Relaxed point defects in GeGaLiSe4 (I-4)

Each is one defect in a periodic cell, named by the atoms that it adds and removes. Nearby atoms may have rearranged, and its site needn't be the most stable one. Unless it was free, the lattice is the bulk crystal's, which may come from another functional.

One Se vacancy (Ga8Ge8Li8Se31, charge +2), relaxed in r2SCAN+rVV10:
55
Lattice="-11.7546 0 0 0 -11.7546 0 -5.8773 -5.8773 10.0445" pbc="T T T"
Ge -5.894 -11.725 0.006
Se -4.477 -10.216 1.146
Se -10.346 -4.371 1.113
Se -4.466 -4.353 1.133
Se -7.258 -1.548 1.125
Se -7.241 -7.4 1.155
Se -1.433 -7.424 1.155
Se -1.496 -1.59 1.183
Li -8.693 -5.786 2.395
Li -2.928 -11.644 2.516
Ga -5.861 -8.804 2.519
Li -2.991 -5.859 2.505
Ga -11.732 -3.011 2.498
Ga -5.844 -2.941 2.503
Li -8.646 -11.853 2.573
Ga -12.036 -8.313 2.98
Se -10.37 -13.256 3.784
Se -4.405 -13.275 3.818
Se -10.126 -7.332 3.83
Se -13.172 -4.37 3.847
Se -7.278 -10.208 3.875
Se -4.442 -7.431 3.894
Se -7.29 -4.312 3.864
Se -13.097 -10.173 3.957
Ge -8.833 -14.648 4.971
Ge -14.675 -2.931 4.994
Ge -2.999 -8.852 5.102
Ge -8.77 -8.849 5.093
Se -4.346 -4.473 6.109
Se -10.273 -4.38 6.137
Se -13.284 -13.186 6.177
Se -7.43 -13.169 6.157
Se -4.36 -10.41 6.218
Se -10.231 -10.324 6.191
Se -13.315 -7.346 6.237
Se -7.401 -7.278 6.236
Li -5.839 -14.686 7.438
Ga -8.925 -5.84 7.439
Ga -8.823 -11.76 7.52
Li -5.825 -8.87 7.547
Ga -14.671 -5.796 7.485
Li -11.781 -14.675 7.593
Ga -14.69 -11.826 7.576
Li -11.749 -8.844 7.595
Se -7.36 -16.259 8.836
Se -13.34 -16.196 8.943
Se -16.13 -13.241 8.922
Se -10.2 -13.172 8.878
Se -13.275 -10.394 8.887
Se -7.38 -10.38 8.872
Se -10.257 -7.224 8.858
Se -15.992 -7.275 8.997
Ge -6.222 -6.341 9.607
Ge -11.722 -11.77 10.03
Ge -5.865 -11.773 10.026

One Se vacancy (Ga8Ge8Li8Se31, charge -2), relaxed in r2SCAN+rVV10:
55
Lattice="-11.7546 0 0 0 -11.7546 0 -5.8773 -5.8773 10.0445" pbc="T T T"
Ge -5.925 -11.73 0.007
Ge -5.924 -5.855 -0.001
Ge -11.77 -5.972 0.09
Ge -11.397 -11.655 0.184
Se -1.339 -1.523 1.039
Se -4.514 -10.234 1.174
Se -7.321 -7.358 1.178
Se -10.351 -4.389 1.167
Se -4.525 -4.355 1.183
Se -7.334 -1.43 1.232
Se -1.219 -7.51 1.336
Li -9.196 -11.392 2.197
Li -2.826 -11.795 2.43
Ga -11.225 -9.17 2.404
Ga -11.803 -2.925 2.438
Ga -5.923 -8.811 2.519
Li -2.904 -5.99 2.484
Ga -5.909 -2.892 2.517
Li -8.854 -5.865 2.605
Se -4.403 -13.29 3.818
Se -10.353 -13.24 3.767
Se -13.177 -10.192 3.752
Se -7.469 -10.173 3.758
Se -13.177 -4.351 3.832
Se -4.506 -7.443 3.876
Se -7.318 -4.278 3.888
Se -10.347 -7.331 3.995
Ge -8.854 -14.603 5.001
Ge -2.952 -8.915 4.965
Ge -14.684 -2.964 5.013
Ge -8.822 -8.697 5.077
Se -13.294 -7.327 6.063
Se -13.291 -13.2 6.197
Se -7.437 -13.119 6.18
Se -4.41 -10.407 6.174
Se -10.208 -10.284 6.223
Se -4.333 -4.457 6.184
Se -10.186 -4.399 6.214
Se -7.361 -7.314 6.312
Li -5.939 -14.715 7.522
Ga -14.748 -11.797 7.52
Li -11.791 -8.774 7.498
Ga -14.702 -5.995 7.473
Li -11.789 -14.716 7.595
Ga -8.832 -11.723 7.568
Li -5.878 -8.919 7.597
Ga -8.723 -5.779 7.606
Se -16.069 -7.408 8.736
Se -13.306 -10.356 8.841
Se -10.286 -7.202 8.843
Se -13.375 -16.26 8.893
Se -16.137 -13.215 8.887
Se -10.262 -13.14 8.912
Se -7.289 -16.239 8.973
Se -7.394 -10.411 8.97

One Se vacancy (Ga8Ge8Li8Se31, charge +1, atomic moments summing to 0.6 μB), loosely relaxed in r2SCAN+rVV10:
55
Lattice="-11.7546 0 0 0 -11.7546 0 -5.8773 -5.8773 10.0445" pbc="T T T"
Se -4.431 -4.335 1.108
Se -7.207 -1.525 1.137
Se -4.461 -10.213 1.178
Se -7.233 -7.39 1.152
Se -1.443 -7.408 1.154
Se -10.391 -4.373 1.155
Se -1.561 -1.603 1.292
Li -8.735 -11.807 2.435
Li -8.695 -5.773 2.381
Li -2.913 -11.668 2.538
Ga -5.864 -8.806 2.525
Li -2.984 -5.839 2.53
Ga -11.811 -2.981 2.507
Ga -5.812 -2.941 2.501
Ga -12.042 -8.295 2.979
Se -10.351 -13.255 3.747
Se -7.323 -10.217 3.83
Se -10.135 -7.304 3.828
Se -7.285 -4.301 3.845
Se -4.402 -13.309 3.864
Se -13.096 -10.162 3.946
Se -4.437 -7.443 3.904
Se -13.155 -4.4 3.917
Ge -8.821 -14.618 4.949
Ge -14.678 -2.977 5.04
Ge -14.73 -8.847 5.121
Ge -8.768 -8.827 5.08
Se -7.404 -13.155 6.144
Se -10.271 -4.365 6.076
Se -13.282 -13.196 6.188
Se -4.358 -10.423 6.189
Se -10.219 -10.303 6.199
Se -13.305 -7.328 6.232
Se -4.353 -4.481 6.187
Se -7.412 -7.281 6.255
Li -5.905 -14.731 7.496
Ga -8.798 -11.749 7.503
Ga -8.879 -5.701 7.457
Li -11.751 -14.681 7.564
Ga -14.693 -11.827 7.569
Li -11.75 -8.821 7.604
Li -5.687 -8.836 7.584
Ga -14.706 -5.858 7.572
Se -7.354 -10.354 8.837
Se -10.232 -7.178 8.802
Se -7.349 -16.281 8.908
Se -13.294 -16.194 8.923
Se -16.139 -13.233 8.918
Se -10.196 -13.152 8.861
Se -13.277 -10.399 8.892
Se -15.923 -7.253 9.121
Ge -6.496 -6.732 9.275
Ge -11.731 -17.59 10.034
Ge -11.709 -11.758 10.038
Ge -5.873 -11.759 10.019

One Se vacancy (Ga8Ge8Li8Se31, charge -1, atomic moments summing to 0.7 μB), relaxed in r2SCAN+rVV10:
55
Lattice="-11.7546 0 0 0 -11.7546 0 -5.8773 -5.8773 10.0445" pbc="T T T"
Ge -11.766 -5.942 0.04
Ge -5.872 -5.888 0.015
Ge -11.637 -11.407 0.267
Se -7.242 -1.524 1.137
Se -1.392 -1.444 1.059
Se -4.463 -10.249 1.202
Se -1.334 -7.467 1.225
Se -7.276 -7.376 1.202
Se -10.384 -4.377 1.164
Se -4.454 -4.38 1.175
Li -8.896 -11.704 2.253
Ga -11.592 -9.155 2.315
Ga -11.825 -2.883 2.42
Li -2.926 -11.828 2.511
Ga -5.887 -8.834 2.535
Li -2.917 -5.946 2.529
Ga -5.851 -2.935 2.51
Li -8.852 -5.882 2.563
Se -10.34 -13.247 3.748
Se -13.22 -10.259 3.836
Se -7.39 -10.25 3.776
Se -10.345 -7.53 3.78
Se -13.178 -4.318 3.823
Se -7.314 -4.306 3.842
Se -4.46 -13.291 3.884
Se -4.482 -7.439 3.897
Ge -8.846 -14.642 4.966
Ge -14.69 -8.853 5.032
Ge -8.833 -8.821 5.021
Ge -14.69 -2.952 5.022
Se -7.444 -13.148 6.149
Se -10.225 -4.463 6.095
Se -13.303 -13.189 6.202
Se -10.237 -10.328 6.214
Se -13.289 -7.298 6.165
Se -7.41 -7.337 6.203
Se -4.315 -4.458 6.203
Se -4.367 -10.293 6.293
Li -11.731 -14.718 7.526
Li -5.916 -14.699 7.489
Ga -8.83 -11.754 7.543
Li -11.771 -8.799 7.542
Ga -8.766 -5.811 7.508
Ga -14.721 -11.787 7.56
Ga -14.683 -5.91 7.566
Li -5.856 -8.726 7.721
Se -10.239 -7.219 8.823
Se -13.274 -16.208 8.912
Se -7.419 -16.153 8.868
Se -16.128 -13.221 8.903
Se -10.23 -13.172 8.904
Se -13.264 -10.382 8.884
Se -7.383 -10.402 8.909
Se -16.106 -7.15 8.982
Ge -11.729 -17.608 10.042

One Li vacancy (Ga8Ge8Li7Se32, charge -1), relaxed in r2SCAN+rVV10:
55
Lattice="-11.7546 0 0 0 -11.7546 0 -5.8773 -5.8773 10.0445" pbc="T T T"
Ge -11.745 -5.877 -0.001
Ge -0.017 -0.004 0.002
Se -7.269 -1.503 1.15
Se -10.37 -10.251 1.173
Se -4.485 -10.257 1.164
Se -7.273 -7.377 1.154
Se -1.396 -7.389 1.165
Se -10.341 -4.363 1.167
Se -4.482 -4.369 1.155
Se -1.43 -1.526 1.156
Li -8.8 -11.755 2.504
Li -2.931 -11.744 2.521
Ga -11.755 -8.81 2.527
Ga -5.877 -8.813 2.506
Li -8.803 -5.888 2.518
Li -2.947 -5.882 2.505
Ga -11.761 -2.937 2.504
Ga -5.88 -2.938 2.482
Se -10.335 -13.278 3.848
Se -4.441 -13.311 3.841
Se -13.179 -10.206 3.865
Se -7.317 -10.207 3.855
Se -10.313 -7.423 3.857
Se -4.432 -7.43 3.861
Se -13.173 -4.357 3.855
Se -7.308 -4.322 3.851
Ge -8.82 -14.677 5.023
Ge -14.691 -2.954 5.023
Ge -14.68 -8.812 5.076
Ge -8.825 -8.824 5.07
Se -13.303 -13.201 6.189
Se -7.424 -13.159 6.183
Se -4.36 -10.366 6.166
Se -7.405 -7.273 6.18
Se -4.331 -4.477 6.181
Se -10.212 -4.442 6.176
Se -10.257 -10.196 6.32
Se -13.261 -7.443 6.342
Li -11.742 -14.695 7.549
Li -5.868 -14.693 7.533
Ga -14.668 -11.721 7.545
Ga -8.852 -11.72 7.502
Li -5.867 -8.816 7.516
Ga -14.656 -5.9 7.514
Ga -8.851 -5.91 7.548
Se -13.129 -10.331 8.728
Se -10.378 -7.313 8.729
Se -13.294 -16.211 8.887
Se -7.406 -16.246 8.871
Se -10.206 -13.16 8.886
Se -16.094 -13.142 8.883
Se -7.369 -10.366 8.868
Se -16.132 -7.262 8.88
Ge -11.759 -11.745 9.999
Ge -11.744 -5.884 9.99

One Ga vacancy (Ga7Ge8Li8Se32, charge -3), loosely relaxed in r2SCAN+rVV10:
55
Lattice="-11.7546 0 0 0 -11.7546 0 -5.8773 -5.8773 10.0445" pbc="T T T"
Ge -11.654 -11.739 0.088
Ge -0.117 -5.903 0.086
Se -10.361 -4.326 1.118
Se -1.403 -1.558 1.13
Se -4.467 -10.255 1.171
Se -7.274 -7.374 1.168
Se -4.481 -4.375 1.181
Se -7.286 -1.501 1.174
Se -10.582 -10.265 1.395
Se -1.206 -7.384 1.376
Li -8.841 -11.647 2.461
Ga -5.873 -8.814 2.535
Li -2.91 -5.984 2.467
Li -8.891 -5.885 2.55
Ga -11.756 -2.948 2.488
Ga -5.878 -2.928 2.513
Li -2.812 -11.718 2.566
Se -13.187 -9.983 3.634
Se -10.304 -7.587 3.618
Se -10.325 -13.28 3.843
Se -4.435 -13.275 3.836
Se -7.264 -10.213 3.891
Se -4.499 -7.405 3.898
Se -13.189 -4.353 3.858
Se -7.299 -4.337 3.856
Ge -2.932 -8.924 4.93
Ge -8.838 -8.691 4.911
Ge -14.678 -14.683 5.015
Ge -8.838 -2.938 5.014
Se -10.178 -10.307 6.117
Se -13.299 -13.153 6.184
Se -7.433 -13.218 6.221
Se -4.383 -10.333 6.232
Se -13.355 -7.324 6.152
Se -7.387 -7.318 6.241
Se -10.207 -4.467 6.192
Se -4.33 -4.4 6.227
Li -11.751 -8.817 7.417
Li -11.738 -14.678 7.538
Ga -14.743 -11.752 7.544
Ga -8.814 -11.683 7.51
Li -5.861 -8.819 7.539
Ga -14.698 -5.91 7.528
Ga -8.77 -5.881 7.547
Li -5.879 -14.689 7.652
Se -13.23 -10.354 8.836
Se -7.384 -10.308 8.83
Se -16.113 -7.31 8.836
Se -10.289 -7.268 8.842
Se -7.382 -16.273 8.925
Se -13.286 -16.22 8.875
Se -16.127 -13.117 8.925
Se -10.199 -13.134 8.876
Ge -11.765 -17.61 10.042
Ge -11.747 -11.765 10.032

One Ga vacancy (Ga7Ge8Li8Se32, charge -2, atomic moments summing to 0.6 μB), relaxed in r2SCAN+rVV10:
55
Lattice="-11.7546 0 0 0 -11.7546 0 -5.8773 -5.8773 10.0445" pbc="T T T"
Ge -5.89 -11.745 0.007
Ge -11.707 -11.69 0.1
Ge -0.073 -5.902 0.082
Se -10.361 -4.326 1.14
Se -4.47 -10.262 1.174
Se -7.277 -7.38 1.156
Se -4.476 -4.369 1.171
Se -7.289 -1.521 1.168
Se -1.399 -1.516 1.166
Se -10.458 -10.223 1.337
Se -1.201 -7.408 1.36
Li -2.905 -5.967 2.439
Li -8.824 -11.709 2.485
Ga -5.87 -8.808 2.516
Li -8.869 -5.892 2.538
Ga -11.76 -2.941 2.509
Ga -5.879 -2.939 2.512
Li -2.866 -11.73 2.593
Se -10.345 -7.576 3.629
Se -13.17 -10.051 3.671
Se -10.328 -13.285 3.862
Se -4.46 -13.285 3.855
Se -7.275 -10.211 3.868
Se -4.48 -7.4 3.869
Se -13.199 -4.353 3.85
Se -7.3 -4.347 3.856
Ge -2.903 -8.874 4.919
Ge -8.857 -8.754 4.917
Ge -2.936 -14.687 5.015
Ge -8.831 -2.95 5.015
Se -10.202 -10.332 6.13
Se -13.305 -13.162 6.183
Se -7.435 -13.218 6.214
Se -4.346 -10.287 6.211
Se -13.333 -7.304 6.168
Se -7.424 -7.314 6.191
Se -10.214 -4.484 6.182
Se -4.335 -4.414 6.219
Li -11.746 -8.815 7.442
Li -11.741 -14.683 7.537
Ga -14.73 -11.737 7.528
Ga -8.81 -11.702 7.519
Li -5.88 -8.789 7.538
Ga -14.711 -5.904 7.536
Ga -8.783 -5.885 7.548
Li -5.871 -14.683 7.625
Se -13.231 -10.354 8.838
Se -7.371 -10.328 8.845
Se -13.285 -16.23 8.878
Se -7.403 -16.232 8.918
Se -16.117 -13.113 8.905
Se -10.202 -13.141 8.883
Se -16.142 -7.266 8.887
Se -10.275 -7.271 8.859
Ge -11.747 -11.758 10.033

One Ge vacancy (Ga8Ge7Li8Se32, charge -4), relaxed in r2SCAN+rVV10:
55
Lattice="-11.7546 0 0 0 -11.7546 0 -5.8773 -5.8773 10.0445" pbc="T T T"
Ge -11.763 -5.893 0.049
Se -10.31 -10.072 1.046
Se -1.523 -1.712 1.019
Se -7.315 -7.431 1.122
Se -4.453 -4.333 1.123
Se -4.492 -10.284 1.204
Se -7.26 -1.473 1.186
Se -1.38 -7.337 1.293
Se -10.404 -4.42 1.271
Li -8.959 -11.602 2.341
Li -2.787 -11.906 2.367
Ga -11.983 -2.908 2.42
Ga -5.93 -8.865 2.5
Ga -11.55 -8.83 2.452
Ga -5.835 -2.893 2.497
Li -8.833 -5.941 2.555
Li -2.921 -5.803 2.574
Se -10.343 -13.298 3.698
Se -13.173 -10.203 3.744
Se -4.468 -7.446 3.801
Se -7.289 -4.318 3.798
Se -4.426 -13.292 3.894
Se -7.347 -10.225 3.889
Se -10.328 -7.381 4.017
Se -13.169 -4.358 4.012
Ge -8.865 -2.904 4.926
Ge -2.911 -8.853 4.953
Ge -14.726 -14.734 5.111
Ge -8.784 -8.775 5.113
Se -13.279 -7.305 6.048
Se -7.415 -13.215 6.138
Se -10.229 -4.446 6.06
Se -13.313 -13.154 6.233
Se -10.206 -10.352 6.229
Se -4.369 -10.3 6.158
Se -7.41 -7.303 6.319
Se -4.333 -4.465 6.319
Li -11.688 -14.699 7.484
Ga -8.78 -11.81 7.526
Ga -14.745 -11.708 7.534
Li -11.813 -8.802 7.485
Ga -14.726 -6.084 7.612
Ga -8.753 -5.651 7.611
Li -6.018 -14.83 7.672
Li -5.723 -8.677 7.715
Se -10.288 -7.226 8.745
Se -13.204 -16.269 8.753
Se -16.16 -13.143 8.839
Se -7.349 -10.396 8.83
Se -10.203 -13.19 8.917
Se -13.303 -10.328 8.911
Se -7.468 -16.205 9.014
Se -15.985 -7.301 9.028
Ge -11.758 -11.76 10.043
Ge -11.746 -5.875 9.992

One Ge vacancy (Ga8Ge7Li8Se32, charge -3, atomic moments summing to 0.6 μB), relaxed in r2SCAN+rVV10:
55
Lattice="-11.7546 0 0 0 -11.7546 0 -5.8773 -5.8773 10.0445" pbc="T T T"
Ge -11.764 -5.888 0.036
Se -10.422 -10.173 0.935
Se -1.446 -1.625 0.976
Se -7.291 -7.399 1.149
Se -4.458 -4.35 1.135
Se -4.49 -10.27 1.21
Se -10.395 -4.414 1.246
Se -7.256 -1.484 1.184
Se -1.405 -7.343 1.25
Li -8.99 -11.647 2.304
Li -2.786 -11.881 2.356
Ga -11.642 -8.89 2.396
Ga -11.941 -2.88 2.393
Ga -5.91 -8.846 2.516
Ga -5.839 -2.902 2.501
Li -8.824 -5.912 2.55
Li -2.924 -5.82 2.572
Se -10.335 -13.31 3.735
Se -13.18 -10.226 3.783
Se -7.377 -10.22 3.84
Se -4.457 -7.437 3.831
Se -7.285 -4.317 3.815
Se -4.41 -13.291 3.864
Se -10.342 -7.437 3.898
Se -13.163 -4.337 3.955
Ge -14.661 -8.837 4.984
Ge -8.847 -2.917 4.958
Ge -8.804 -8.778 5.079
Ge -14.718 -2.977 5.083
Se -13.284 -7.292 6.106
Se -10.186 -4.472 6.121
Se -13.319 -13.166 6.222
Se -7.404 -13.227 6.172
Se -10.204 -10.342 6.217
Se -4.366 -10.278 6.192
Se -7.407 -7.306 6.284
Se -4.332 -4.467 6.293
Li -11.7 -14.707 7.474
Ga -8.78 -11.794 7.52
Ga -14.74 -11.719 7.532
Li -11.794 -8.803 7.495
Ga -14.731 -6.027 7.639
Li -5.976 -14.841 7.696
Li -5.755 -8.663 7.745
Ga -8.721 -5.723 7.652
Se -13.206 -16.245 8.8
Se -7.365 -10.385 8.845
Se -10.277 -7.245 8.79
Se -10.229 -13.17 8.891
Se -16.144 -13.144 8.857
Se -13.287 -10.337 8.899
Se -7.472 -16.192 9.087
Se -16.004 -7.256 9.075
Ge -11.755 -11.752 10.041
Ge -11.742 -5.872 10.015

One interstitial Se atom (Ga8Ge8Li8Se33, charge -2), relaxed in r2SCAN+rVV10:
57
Lattice="-11.7546 0 0 0 -11.7546 0 -5.8773 -5.8773 10.0445" pbc="T T T"
Ge -5.847 -11.769 0.207
Ge -11.619 -5.847 0.35
Se -9.656 -3.949 0.852
Se -7.533 -1.793 0.972
Se -1.605 -7.674 1.089
Se -4.585 -4.509 1.096
Se -10.318 -10.098 1.186
Se -4.278 -10.083 1.182
Se -7.261 -7.444 1.162
Se -1.178 -1.222 1.159
Ga -11.205 -2.707 2.096
Se -1.473 -4.003 2.188
Li -8.835 -11.832 2.405
Li -3.058 -6.157 2.439
Li -8.832 -5.796 2.403
Ga -6.073 -3.091 2.374
Ga -11.879 -8.809 2.521
Ga -5.787 -8.813 2.512
Li -2.889 -11.732 2.607
Se -4.483 -13.499 3.634
Se -7.33 -10.226 3.738
Se -10.361 -7.373 3.799
Se -10.32 -13.254 3.948
Se -7.3 -4.435 3.938
Se -13.148 -10.219 4.03
Se -4.525 -7.417 4.01
Se -13.472 -4.88 4.324
Ge -8.822 -8.801 4.933
Ge -8.768 -14.693 5.034
Ge -14.731 -8.839 5.118
Ge -3.192 -3.131 5.069
Se -13.435 -13.294 5.963
Se -7.367 -13.136 6.135
Se -7.433 -7.322 6.144
Se -10.224 -4.444 6.145
Se -4.408 -10.36 6.209
Se -10.176 -10.305 6.159
Se -13.35 -7.387 6.398
Se -4.552 -4.48 6.413
Li -11.825 -14.69 7.409
Ga -14.765 -11.909 7.441
Ga -8.734 -11.695 7.534
Ga -8.845 -5.899 7.509
Li -5.907 -14.508 7.641
Li -11.593 -8.786 7.613
Li -5.911 -8.819 7.577
Ga -14.677 -5.781 7.632
Se -13.13 -10.543 8.568
Se -7.49 -16.092 8.736
Se -10.206 -13.219 8.724
Se -16.22 -7.111 8.834
Se -13.193 -16.199 8.915
Se -16.037 -13.199 8.908
Se -7.3 -10.401 8.895
Se -10.155 -7.252 8.96
Ge -5.874 -17.324 9.934
Ge -11.772 -11.898 9.912

One interstitial Se atom (Ga8Ge8Li8Se33, charge -1, atomic moments summing to 0.6 μB), relaxed in r2SCAN+rVV10:
57
Lattice="-11.7546 0 0 0 -11.7546 0 -5.8773 -5.8773 10.0445" pbc="T T T"
Ge -5.835 -0.026 0.026
Ge -11.679 -5.778 0.191
Se -9.833 -4.096 0.84
Se -7.32 -1.613 1.046
Se -1.483 -7.59 1.088
Se -7.307 -7.472 1.139
Se -4.564 -4.52 1.092
Se -4.431 -10.27 1.233
Se -10.269 -10.09 1.165
Se -1.183 -1.204 1.153
Ga -11.26 -2.721 2.099
Se -1.552 -3.947 2.214
Li -8.823 -11.79 2.434
Li -3.031 -6.151 2.411
Li -8.828 -5.826 2.422
Ga -5.952 -3.062 2.412
Ga -11.801 -8.799 2.515
Ga -5.878 -8.845 2.518
Li -2.884 -11.796 2.633
Se -4.439 -13.494 3.741
Se -7.359 -10.22 3.818
Se -10.354 -7.367 3.838
Se -10.31 -13.258 3.907
Se -4.51 -7.448 3.92
Se -7.296 -4.398 3.881
Se -13.152 -10.214 3.955
Se -13.463 -4.896 4.33
Ge -8.763 -14.685 5.014
Ge -8.841 -8.79 4.997
Ge -2.974 -8.85 5.068
Ge -3.149 -3.152 5.136
Se -13.404 -13.312 6.049
Se -7.383 -13.131 6.138
Se -10.208 -4.445 6.128
Se -4.393 -10.373 6.17
Se -10.217 -10.32 6.166
Se -7.412 -7.303 6.161
Se -13.352 -7.399 6.36
Se -4.557 -4.481 6.447
Li -11.767 -14.698 7.433
Ga -14.744 -11.867 7.449
Ga -8.779 -11.72 7.528
Li -5.868 -8.807 7.548
Ga -8.805 -5.858 7.5
Li -5.939 -14.509 7.649
Li -11.624 -8.81 7.589
Ga -14.71 -5.849 7.607
Se -13.152 -10.508 8.631
Se -7.5 -16.068 8.794
Se -10.203 -13.23 8.79
Se -7.363 -10.334 8.841
Se -13.207 -16.229 8.876
Se -16.089 -13.14 8.903
Se -10.142 -7.275 8.917
Se -16.202 -7.145 8.888
Ge -5.854 -17.318 9.944
Ge -11.793 -11.897 9.94

One interstitial Li atom (Ga8Ge8Li9Se32, charge +1), relaxed in r2SCAN+rVV10:
57
Lattice="-11.7546 0 0 0 -11.7546 0 -5.8773 -5.8773 10.0445" pbc="T T T"
Ge -5.89 -11.779 0.044
Ge -11.707 -5.886 0.038
Li -2.923 -2.966 0.047
Ge -11.737 -0.004 0.005
Se -7.262 -7.428 1.144
Se -1.395 -7.39 1.148
Se -4.452 -10.28 1.165
Se -10.343 -10.249 1.161
Se -10.342 -4.337 1.183
Se -7.262 -1.573 1.185
Se -4.5 -4.484 1.342
Se -1.356 -1.436 1.343
Li -8.803 -11.776 2.509
Ga -11.735 -8.807 2.503
Ga -5.863 -8.845 2.504
Li -8.779 -5.888 2.491
Li -2.96 -11.699 2.633
Li -2.868 -5.965 2.608
Ga -11.715 -2.973 2.602
Ga -5.889 -2.94 2.602
Se -10.305 -7.412 3.844
Se -10.293 -13.302 3.898
Se -4.422 -13.318 3.904
Se -13.135 -10.199 3.876
Se -7.287 -10.239 3.853
Se -4.456 -7.451 3.871
Se -13.161 -4.366 3.91
Se -7.295 -4.376 3.902
Ge -14.678 -8.827 5.03
Ge -8.801 -8.827 4.999
Ge -14.675 -14.721 5.086
Ge -8.8 -2.965 5.055
Se -13.259 -13.209 6.227
Se -7.384 -13.22 6.206
Se -4.304 -10.37 6.174
Se -10.203 -10.345 6.162
Se -13.306 -7.297 6.194
Se -7.403 -7.318 6.176
Se -10.22 -4.463 6.206
Se -4.345 -4.469 6.232
Li -11.796 -8.874 7.447
Li -5.784 -8.791 7.449
Ga -14.655 -11.76 7.548
Ga -8.81 -11.779 7.483
Ga -8.791 -5.883 7.5
Li -11.721 -14.715 7.597
Li -5.857 -14.712 7.611
Ga -14.698 -5.896 7.567
Se -7.271 -10.39 8.75
Se -10.323 -7.279 8.765
Se -13.262 -16.262 8.916
Se -7.409 -16.269 8.908
Se -10.18 -13.151 8.902
Se -16.08 -13.149 8.909
Se -13.229 -10.356 8.903
Se -16.115 -7.312 8.919
Ge -11.741 -11.792 10.041

One interstitial Ga atom (Ga9Ge8Li8Se32, charge +3), loosely relaxed in r2SCAN+rVV10:
57
Lattice="-11.7546 0 0 0 -11.7546 0 -5.8773 -5.8773 10.0445" pbc="T T T"
Ga -2.911 -2.976 0.024
Ge -5.854 -11.807 0.116
Ge -11.722 -5.886 0.115
Se -1.438 -7.403 1.14
Se -10.406 -10.316 1.161
Se -4.391 -10.293 1.152
Se -7.178 -7.375 1.164
Se -10.365 -4.31 1.191
Se -7.204 -1.634 1.196
Se -4.371 -4.425 1.368
Se -1.447 -1.528 1.356
Li -8.807 -11.826 2.46
Ga -5.821 -8.869 2.502
Ga -11.76 -8.817 2.493
Li -8.761 -5.869 2.469
Li -3.001 -11.687 2.712
Li -2.802 -6.015 2.717
Ga -11.726 -3.055 2.697
Ga -5.839 -2.884 2.704
Se -7.285 -10.274 3.787
Se -10.298 -7.418 3.782
Se -10.311 -13.31 3.9
Se -13.113 -10.221 3.893
Se -4.445 -7.475 3.896
Se -7.259 -4.382 3.905
Se -4.397 -13.296 4.021
Se -13.159 -4.397 4.02
Ge -8.793 -8.846 4.911
Ge -8.787 -2.968 5.046
Ge -14.66 -8.853 5.05
Ge -14.661 -14.727 5.19
Se -10.226 -10.34 6.076
Se -7.367 -7.344 6.071
Se -7.377 -13.194 6.187
Se -4.287 -10.399 6.194
Se -13.296 -7.312 6.214
Se -10.206 -4.49 6.19
Se -13.231 -13.22 6.311
Se -4.343 -4.484 6.302
Ga -8.87 -11.771 7.389
Li -11.818 -8.941 7.403
Li -5.742 -8.742 7.372
Ga -8.709 -5.909 7.392
Li -11.673 -14.74 7.641
Li -5.887 -14.705 7.622
Ga -14.639 -11.758 7.593
Ga -14.695 -5.936 7.599
Se -7.328 -10.313 8.733
Se -10.24 -7.376 8.74
Se -13.189 -16.333 8.926
Se -7.449 -16.303 8.896
Se -16.135 -13.115 8.928
Se -10.117 -13.134 8.9
Se -13.215 -10.331 8.947
Se -16.113 -7.368 8.949
Ge -11.697 -11.789 9.99
Ge -5.878 -5.905 9.984

One interstitial Ga atom (Ga9Ge8Li8Se32, charge +1), relaxed in r2SCAN+rVV10:
57
Lattice="-11.7546 0 0 0 -11.7546 0 -5.8773 -5.8773 10.0445" pbc="T T T"
Ge -0.023 -5.831 0.026
Ge -5.867 -0.036 0.013
Ge -11.524 -11.521 0.068
Ge -6.11 -6.114 0.08
Ga -2.927 -2.941 0.34
Se -10.046 -9.929 1.121
Se -7.603 -7.721 1.108
Se -10.377 -4.306 1.146
Se -7.268 -1.561 1.133
Se -4.515 -10.272 1.182
Se -1.381 -7.353 1.188
Se -4.598 -4.522 1.216
Se -1.271 -1.343 1.226
Li -8.795 -11.717 2.501
Ga -6.021 -8.895 2.512
Ga -11.623 -8.726 2.507
Li -8.822 -5.921 2.473
Li -2.962 -11.714 2.565
Li -2.91 -5.904 2.586
Ga -11.752 -2.95 2.579
Ga -5.877 -2.914 2.552
Se -13.112 -10.186 3.748
Se -4.506 -7.453 3.755
Se -7.287 -4.363 3.83
Se -10.319 -13.279 3.863
Se -4.462 -13.276 3.878
Se -13.168 -4.342 3.907
Se -7.309 -10.283 3.991
Se -10.317 -7.342 3.971
Ge -2.934 -8.823 4.902
Ge -14.7 -14.686 5.04
Ge -8.799 -2.951 4.995
Ge -8.824 -8.816 5.068
Se -4.327 -10.322 6.09
Se -13.304 -7.317 6.083
Se -13.304 -13.174 6.19
Se -7.469 -13.169 6.195
Se -10.297 -10.306 6.194
Se -7.347 -7.326 6.192
Se -10.146 -4.483 6.19
Se -4.343 -4.452 6.182
Li -11.684 -14.69 7.471
Li -5.92 -14.696 7.493
Ga -8.993 -11.819 7.51
Ga -14.712 -11.711 7.482
Li -11.886 -8.88 7.53
Li -5.744 -8.749 7.519
Ga -14.677 -5.915 7.461
Ga -8.637 -5.814 7.519
Se -13.148 -16.318 8.742
Se -7.424 -10.321 8.75
Se -16.234 -13.061 8.774
Se -10.208 -7.307 8.761
Se -10.264 -13.227 8.946
Se -13.324 -10.416 8.921
Se -16.058 -7.211 8.908
Se -7.361 -16.152 8.951
